Crystal record: V7Mo2 (C2/m)

The starting structure is a guess, made by putting other elements into another crystal's structure, and relaxing or resizing it with learned potentials.

VASP relaxed the cell in r2SCAN, with PBE PAW potentials (V_sv, Mo_sv), a 500 eV cutoff, Gaussian smearing of 0.1 eV. A copy was also relaxed with PBEsol (VASP) and the machine-learned potential PET-OMat-S.

Computing times, on virtual CPUs of a shared AMD EPYC server
Method | k-points | One run
r2SCAN (VASP) | 12×12×4 | not given
r2SCAN (GPAW) | 12×12×4 | 26 min on 8 CPUs
PBEsol (VASP) | 12×12×4 | not given
MS0 (VASP) | 12×12×4 | not given
MS2 (VASP) | 12×12×4 | not given
PET-OMat-S | n/a | under 1 s on 1 CPU
One run is the wall time to compute the 9-atom cell from scratch, at fixed geometry with those k-points, plus any analysis of its bands, orbitals and charges, which differs between methods.

The density of states is a broadened average over interpolated bands, and can be 20% or more from the value at the Fermi level itself. The k-mesh alone can make changes of about 3% in the density of states, so its trend here is hardly resolved.

Property | Method and value
Formation energy (eV/atom) | r2SCAN gives −0.070, PBEsol gives −0.067, PET-OMat-S gives −0.060
Volume per atom (Å³) | r2SCAN gives 13.80, PBEsol gives 13.46, PET-OMat-S gives 13.94
Bulk modulus (GPa) | PET-OMat-S gives 185
Density of states at E_F (states/eV per atom) | r2SCAN gives 1.30, PBEsol gives 1.33

It has no band gap in r2SCAN, and the states at the Fermi level are mainly V d.

At 0 K, PET-OMat-S finds no imaginary vibration in a supercell of 36 atoms.

The crystal is monoclinic (C2/m). Its primitive cell in extended XYZ format, in Å:
9
Lattice="4.7564 -1.5142 -0.0317 4.7564 1.5142 -0.0317 -2.7633 0 8.6411" pbc="T T T"
V 0 0 0
V -0.875 0 2.904
V 7.625 0 5.674
V 2.839 0 0.961
V 3.91 0 7.617
V 1.971 0 3.8
V 4.778 0 4.778
Mo 1.01 0 6.697
Mo 5.74 0 1.881